Relaxed point defects in Ti11Hf9Si12 (P-62m)

Each is one defect in a periodic cell, named by the atoms that it adds and removes. Nearby atoms may have rearranged, and its site needn't be the most stable one. Unless it was free, the lattice is the bulk crystal's, which may come from another functional.

One interstitial N atom (Hf18NSi24Ti22), relaxed in r2SCAN with the lattice free:
65
Lattice="3.8254 6.6258 0 3.8254 -6.6258 0 0 0 -20.8845" pbc="T T T"
Ti 2.844 -4.923 -20.881
Si 1.499 -2.593 -20.877
Ti 1.968 0 -20.881
Si 4.658 0 -20.877
Si 1.499 2.593 -20.877
Ti 2.844 4.923 -20.881
Ti 3.827 -2.209 -19.61
Ti 3.827 2.208 -19.61
Si 2.282 -3.95 -18.316
Hf 0.928 -1.604 -18.288
Si 3.092 0 -18.316
Hf 5.8 0 -18.288
Hf 0.928 1.604 -18.288
Si 2.282 3.949 -18.316
Ti 3.827 -2.209 -16.985
N 0.002 0 -16.983
Ti 3.827 2.208 -16.985
Hf 2.896 -5.013 -15.688
Si 1.546 -2.675 -15.66
Hf 1.864 0 -15.688
Si 4.564 0 -15.66
Si 1.546 2.675 -15.66
Hf 2.896 5.013 -15.688
Ti 3.827 -2.209 -14.338
Ti 3.827 2.208 -14.338
Si 2.305 -3.989 -13.038
Hf 0.951 -1.644 -13.032
Si 3.047 0 -13.038
Hf 5.755 0 -13.032
Hf 0.951 1.643 -13.032
Si 2.305 3.989 -13.038
Ti 3.827 -2.209 -11.734
Ti 3.827 2.208 -11.734
Ti 2.841 -4.918 -10.45
Si 1.499 -2.593 -10.448
Ti 1.974 0 -10.45
Si 4.658 0 -10.448
Si 1.499 2.593 -10.448
Ti 2.841 4.917 -10.45
Ti 3.827 -2.209 -9.159
Ti 3.827 2.208 -9.159
Si 2.304 -3.988 -7.868
Hf 0.952 -1.647 -7.861
Si 3.047 0 -7.868
Hf 5.751 0 -7.861
Hf 0.952 1.647 -7.861
Si 2.304 3.988 -7.868
Ti 3.827 -2.209 -6.542
Ti 3.827 2.208 -6.542
Hf 2.868 -4.965 -5.224
Si 1.523 -2.634 -5.223
Hf 1.919 0 -5.224
Si 4.611 0 -5.223
Si 1.523 2.634 -5.223
Hf 2.868 4.965 -5.224
Ti 3.827 -2.209 -3.903
Ti 3.827 2.208 -3.903
Si 2.305 -3.989 -2.578
Hf 0.952 -1.646 -2.583
Si 3.047 0 -2.578
Hf 5.752 0 -2.583
Hf 0.952 1.646 -2.583
Si 2.305 3.988 -2.578
Ti 3.827 -2.209 -1.291
Ti 3.827 2.208 -1.291
